Relaxed structures: ZrAu2Al

In ZrAu2Al, every Zr atom was replaced by Mg, Sc or Hf. Each began in the structure of ZrAu2Al, and the atoms and the lattice relaxed within its symmetry.

ZrAu2Al (Fm-3m), relaxed in N12 (VASP):
{"group": "Fm-3m", "cell": {"a": 6.592}, "sites": [["Al", "4b", 0, 0, 0.5], ["Au", "8c", 0.25, 0.25, 0.25], ["Zr", "4a", 0, 0, 0]]}

ZrAu2Al (Fm-3m), relaxed in SCAN (VASP):
{"group": "Fm-3m", "cell": {"a": 6.557}, "sites": [["Al", "4b", 0, 0, 0.5], ["Au", "8c", 0.25, 0.25, 0.25], ["Zr", "4a", 0, 0, 0]]}

MgAu2Al (Fm-3m), relaxed in N12 (VASP):
{"group": "Fm-3m", "cell": {"a": 6.43}, "sites": [["Al", "4b", 0, 0, 0.5], ["Au", "8c", 0.25, 0.25, 0.25], ["Mg", "4a", 0, 0, 0]]}

MgAu2Al (Fm-3m), relaxed in SCAN (VASP):
{"group": "Fm-3m", "cell": {"a": 6.353}, "sites": [["Al", "4b", 0, 0, 0.5], ["Au", "8c", 0.25, 0.25, 0.25], ["Mg", "4a", 0, 0, 0]]}

ScAu2Al (Fm-3m), relaxed in N12 (VASP):
{"group": "Fm-3m", "cell": {"a": 6.529}, "sites": [["Al", "4b", 0, 0, 0.5], ["Au", "8c", 0.25, 0.25, 0.25], ["Sc", "4a", 0, 0, 0]]}

ScAu2Al (Fm-3m), relaxed in SCAN (VASP):
{"group": "Fm-3m", "cell": {"a": 6.489}, "sites": [["Al", "4b", 0, 0, 0.5], ["Au", "8c", 0.25, 0.25, 0.25], ["Sc", "4a", 0, 0, 0]]}

HfAu2Al (Fm-3m), relaxed in N12 (VASP):
{"group": "Fm-3m", "cell": {"a": 6.549}, "sites": [["Al", "4b", 0, 0, 0.5], ["Au", "8c", 0.25, 0.25, 0.25], ["Hf", "4a", 0, 0, 0]]}

HfAu2Al (Fm-3m), relaxed in SCAN (VASP):
{"group": "Fm-3m", "cell": {"a": 6.501}, "sites": [["Al", "4b", 0, 0, 0.5], ["Au", "8c", 0.25, 0.25, 0.25], ["Hf", "4a", 0, 0, 0]]}
